Relaxed structures: CrPt6Cu

The Cr and Cu atoms of CrPt6Cu were arranged in different patterns on the sites that they share. All patterns used one cell of 16 atoms with 4 of these sites, and the atoms and the lattice relaxed.

CrPt6Cu (I4/mmm), spin-polarized, relaxed in PBEsol (VASP):
{"group": "I4/mmm", "cell": {"a": 5.442, "c": 7.689}, "sites": [["Cr", "2a", 0, 0, 0], ["Cu", "2b", 0, 0, 0.5], ["Pt", "4c", 0, 0.5, 0], ["Pt", "8f", 0.25, 0.25, 0.25]]}

CrPt6Cu (P4/mmm), P4/mmm order with 67% unlike pairs, spin-polarized, relaxed in PBEsol (VASP):
{"group": "P4/mmm", "cell": {"a": 5.454, "c": 3.826}, "sites": [["Cr", "1a", 0, 0, 0], ["Cu", "1c", 0.5, 0.5, 0], ["Pt", "2f", 0, 0.5, 0], ["Pt", "4k", 0.2478, 0.2478, 0.5]]}

CrPt6Cu (P4/mmm), P4/mmm order with 33% unlike pairs, spin-polarized, relaxed in PBEsol (VASP):
{"group": "P4/mmm", "cell": {"a": 3.854, "c": 7.656}, "sites": [["Cr", "1a", 0, 0, 0], ["Cu", "1b", 0, 0, 0.5], ["Pt", "1c", 0.5, 0.5, 0], ["Pt", "1d", 0.5, 0.5, 0.5], ["Pt", "4i", 0, 0.5, 0.2473]]}
